Relaxed surfaces of P5Ni29Al5 (P4mm)

Miller indices refer to the conventional cell with roughly a = 3.6 Å, c = 34.2 Å. A slab's termination, or an adsorbate's site, needn't be the most stable one. Unless it was free, the lattice is the bulk crystal's, which may come from another functional.

A (001) slab (10 Al, 58 Ni and 10 P atoms, net moment 4.3 μB), relaxed in RPBE with the first 69 atoms held:
78
Lattice="5.1378 0 0 0 5.1378 0 0 0 48.8473" pbc="T T F"
P 0 0 6.078
Ni 1.346 1.346 7.098
Ni 3.792 1.346 7.098
Ni 1.346 3.792 7.098
Ni 3.792 3.792 7.098
Ni 0 0 8.875
Al 2.569 0 8.867
Al 0 2.569 8.867
Ni 2.569 2.569 8.875
Ni 1.284 1.284 10.682
Ni 3.853 1.284 10.682
Ni 1.284 3.853 10.682
Ni 3.853 3.853 10.682
P 0 0 12.011
P 2.569 2.569 12.011
Ni 1.284 1.284 13.34
Ni 3.853 1.284 13.34
Ni 1.284 3.853 13.34
Ni 3.853 3.853 13.34
Ni 0 0 15.151
Al 2.569 0 15.15
Al 0 2.569 15.15
Ni 2.569 2.569 15.151
Ni 1.284 1.284 16.961
Ni 3.853 1.284 16.961
Ni 1.284 3.853 16.961
Ni 3.853 3.853 16.961
P 0 0 18.29
P 2.569 2.569 18.29
Ni 1.284 1.284 19.62
Ni 3.853 1.284 19.62
Ni 1.284 3.853 19.62
Ni 3.853 3.853 19.62
Ni 0 0 21.43
Al 2.569 0 21.43
Al 0 2.569 21.43
Ni 2.569 2.569 21.43
Ni 1.284 1.284 23.241
Ni 3.853 1.284 23.241
Ni 1.284 3.853 23.241
Ni 3.853 3.853 23.241
P 0 0 24.57
P 2.569 2.569 24.57
Ni 1.284 1.284 25.899
Ni 3.853 1.284 25.899
Ni 1.284 3.853 25.899
Ni 3.853 3.853 25.899
Ni 0 0 27.708
Al 2.569 0 27.71
Al 0 2.569 27.71
Ni 2.569 2.569 27.708
Ni 1.284 1.284 29.519
Ni 3.853 1.284 29.519
Ni 1.284 3.853 29.519
Ni 3.853 3.853 29.519
P 0 0 30.849
P 2.569 2.569 30.849
Ni 1.284 1.284 32.177
Ni 3.853 1.284 32.177
Ni 1.284 3.853 32.177
Ni 3.853 3.853 32.177
Ni 0 0 34.003
Al 2.569 0 33.974
Al 0 2.569 33.974
Ni 2.569 2.569 34.003
Ni 1.284 1.284 35.775
Ni 3.853 1.284 35.775
Ni 1.284 3.853 35.775
Ni 3.853 3.853 35.775
Ni 0 0 37.464
Ni 2.569 0 37.512
Ni 0 2.569 37.512
Ni 2.569 2.569 37.486
Ni 1.257 1.257 39.22
Ni 3.881 1.257 39.22
Ni 1.257 3.881 39.22
Ni 3.881 3.881 39.22
P 2.569 2.569 40.364

A (001) slab with N added as an adsorbate (10 Al, 1 N, 58 Ni and 10 P atoms, net moment 4.4 μB), relaxed in RPBE with the first 69 atoms held:
79
Lattice="5.1378 0 0 0 5.1378 0 0 0 48.8473" pbc="T T F"
P 2.569 2.569 5.991
Ni 1.259 1.259 7.138
Ni 3.879 1.259 7.138
Ni 1.259 3.879 7.138
Ni 3.879 3.879 7.138
Ni 0 0 8.869
Ni 2.569 0 8.862
Ni 0 2.569 8.862
Ni 2.569 2.569 8.869
Ni 1.284 1.284 10.572
Ni 3.853 1.284 10.572
Ni 1.284 3.853 10.572
Ni 3.853 3.853 10.572
Ni 0 0 12.345
Ni 2.569 2.569 12.345
Al 2.569 0 12.373
Al 0 2.569 12.373
Ni 1.284 1.284 14.171
Ni 3.853 1.284 14.171
Ni 1.284 3.853 14.171
Ni 3.853 3.853 14.171
P 0 0 15.498
P 2.569 2.569 15.498
Ni 1.284 1.284 16.828
Ni 3.853 1.284 16.828
Ni 1.284 3.853 16.828
Ni 3.853 3.853 16.828
Ni 0 0 18.64
Al 2.569 0 18.637
Al 0 2.569 18.637
Ni 2.569 2.569 18.64
Ni 1.284 1.284 20.448
Ni 3.853 1.284 20.448
Ni 1.284 3.853 20.448
Ni 3.853 3.853 20.448
P 0 0 21.777
P 2.569 2.569 21.777
Ni 1.284 1.284 23.106
Ni 3.853 1.284 23.106
Ni 1.284 3.853 23.106
Ni 3.853 3.853 23.106
Ni 0 0 24.917
Al 2.569 0 24.917
Al 0 2.569 24.917
Ni 2.569 2.569 24.917
Ni 1.284 1.284 26.728
Ni 3.853 1.284 26.728
Ni 1.284 3.853 26.728
Ni 3.853 3.853 26.728
P 0 0 28.057
P 2.569 2.569 28.057
Ni 1.284 1.284 29.386
Ni 3.853 1.284 29.386
Ni 1.284 3.853 29.386
Ni 3.853 3.853 29.386
Ni 0 0 31.196
Al 2.569 0 31.197
Al 0 2.569 31.197
Ni 2.569 2.569 31.196
Ni 1.284 1.284 33.007
Ni 3.853 1.284 33.007
Ni 1.284 3.853 33.007
Ni 3.853 3.853 33.007
P 0 0 34.337
P 2.569 2.569 34.337
Ni 1.284 1.284 35.665
Ni 3.853 1.284 35.665
Ni 1.284 3.853 35.665
Ni 3.853 3.853 35.665
Al 2.569 0 37.445
Al 0 2.569 37.445
Ni 0 0 37.483
Ni 2.569 2.569 37.511
Ni 1.276 1.276 39.299
Ni 3.862 1.276 39.299
Ni 1.276 3.862 39.299
Ni 3.862 3.862 39.299
N 2.569 2.569 39.591
P 0 0 40.583

A (001) slab with N added as an adsorbate (10 Al, 1 N, 58 Ni and 10 P atoms, net moment 3.8 μB), relaxed in RPBE with the first 69 atoms held:
79
Lattice="5.1378 0 0 0 5.1378 0 0 0 48.8473" pbc="T T F"
P 0 0 6.078
Ni 1.346 1.346 7.098
Ni 3.792 1.346 7.098
Ni 1.346 3.792 7.098
Ni 3.792 3.792 7.098
Ni 0 0 8.875
Al 2.569 0 8.867
Al 0 2.569 8.867
Ni 2.569 2.569 8.875
Ni 1.284 1.284 10.682
Ni 3.853 1.284 10.682
Ni 1.284 3.853 10.682
Ni 3.853 3.853 10.682
P 0 0 12.011
P 2.569 2.569 12.011
Ni 1.284 1.284 13.34
Ni 3.853 1.284 13.34
Ni 1.284 3.853 13.34
Ni 3.853 3.853 13.34
Ni 0 0 15.151
Al 2.569 0 15.15
Al 0 2.569 15.15
Ni 2.569 2.569 15.151
Ni 1.284 1.284 16.961
Ni 3.853 1.284 16.961
Ni 1.284 3.853 16.961
Ni 3.853 3.853 16.961
P 0 0 18.29
P 2.569 2.569 18.29
Ni 1.284 1.284 19.62
Ni 3.853 1.284 19.62
Ni 1.284 3.853 19.62
Ni 3.853 3.853 19.62
Ni 0 0 21.43
Al 2.569 0 21.43
Al 0 2.569 21.43
Ni 2.569 2.569 21.43
Ni 1.284 1.284 23.241
Ni 3.853 1.284 23.241
Ni 1.284 3.853 23.241
Ni 3.853 3.853 23.241
P 0 0 24.57
P 2.569 2.569 24.57
Ni 1.284 1.284 25.899
Ni 3.853 1.284 25.899
Ni 1.284 3.853 25.899
Ni 3.853 3.853 25.899
Ni 0 0 27.708
Al 2.569 0 27.71
Al 0 2.569 27.71
Ni 2.569 2.569 27.708
Ni 1.284 1.284 29.519
Ni 3.853 1.284 29.519
Ni 1.284 3.853 29.519
Ni 3.853 3.853 29.519
P 0 0 30.849
P 2.569 2.569 30.849
Ni 1.284 1.284 32.177
Ni 3.853 1.284 32.177
Ni 1.284 3.853 32.177
Ni 3.853 3.853 32.177
Ni 0 0 34.003
Al 2.569 0 33.974
Al 0 2.569 33.974
Ni 2.569 2.569 34.003
Ni 1.284 1.284 35.775
Ni 3.853 1.284 35.775
Ni 1.284 3.853 35.775
Ni 3.853 3.853 35.775
Ni 0 0 37.52
Ni 2.569 0 37.47
Ni 0 2.569 37.47
Ni 2.569 2.569 37.501
Ni 1.301 1.301 39.305
Ni 3.837 1.301 39.305
Ni 1.301 3.837 39.305
Ni 3.837 3.837 39.305
N 0 0 39.467
P 2.569 2.569 40.581

A (001) slab with O added as an adsorbate (10 Al, 58 Ni, 1 O and 10 P atoms, net moment 4.4 μB), relaxed in RPBE with the first 69 atoms held:
79
Lattice="5.1378 0 0 0 5.1378 0 0 0 48.8473" pbc="T T F"
P 2.569 2.569 5.991
Ni 1.259 1.259 7.138
Ni 3.879 1.259 7.138
Ni 1.259 3.879 7.138
Ni 3.879 3.879 7.138
Ni 0 0 8.869
Ni 2.569 0 8.862
Ni 0 2.569 8.862
Ni 2.569 2.569 8.869
Ni 1.284 1.284 10.572
Ni 3.853 1.284 10.572
Ni 1.284 3.853 10.572
Ni 3.853 3.853 10.572
Ni 0 0 12.345
Ni 2.569 2.569 12.345
Al 2.569 0 12.373
Al 0 2.569 12.373
Ni 1.284 1.284 14.171
Ni 3.853 1.284 14.171
Ni 1.284 3.853 14.171
Ni 3.853 3.853 14.171
P 0 0 15.498
P 2.569 2.569 15.498
Ni 1.284 1.284 16.828
Ni 3.853 1.284 16.828
Ni 1.284 3.853 16.828
Ni 3.853 3.853 16.828
Ni 0 0 18.64
Al 2.569 0 18.637
Al 0 2.569 18.637
Ni 2.569 2.569 18.64
Ni 1.284 1.284 20.448
Ni 3.853 1.284 20.448
Ni 1.284 3.853 20.448
Ni 3.853 3.853 20.448
P 0 0 21.777
P 2.569 2.569 21.777
Ni 1.284 1.284 23.106
Ni 3.853 1.284 23.106
Ni 1.284 3.853 23.106
Ni 3.853 3.853 23.106
Ni 0 0 24.917
Al 2.569 0 24.917
Al 0 2.569 24.917
Ni 2.569 2.569 24.917
Ni 1.284 1.284 26.728
Ni 3.853 1.284 26.728
Ni 1.284 3.853 26.728
Ni 3.853 3.853 26.728
P 0 0 28.057
P 2.569 2.569 28.057
Ni 1.284 1.284 29.386
Ni 3.853 1.284 29.386
Ni 1.284 3.853 29.386
Ni 3.853 3.853 29.386
Ni 0 0 31.196
Al 2.569 0 31.197
Al 0 2.569 31.197
Ni 2.569 2.569 31.196
Ni 1.284 1.284 33.007
Ni 3.853 1.284 33.007
Ni 1.284 3.853 33.007
Ni 3.853 3.853 33.007
P 0 0 34.337
P 2.569 2.569 34.337
Ni 1.284 1.284 35.665
Ni 3.853 1.284 35.665
Ni 1.284 3.853 35.665
Ni 3.853 3.853 35.665
Ni 2.569 2.569 37.387
Al 2.569 0 37.474
Al 0 2.569 37.474
Ni 0 0 37.557
Ni 1.33 1.33 39.295
Ni 3.808 1.33 39.295
Ni 1.33 3.808 39.295
Ni 3.808 3.808 39.295
O 2.569 2.569 40.16
P 0 0 40.396
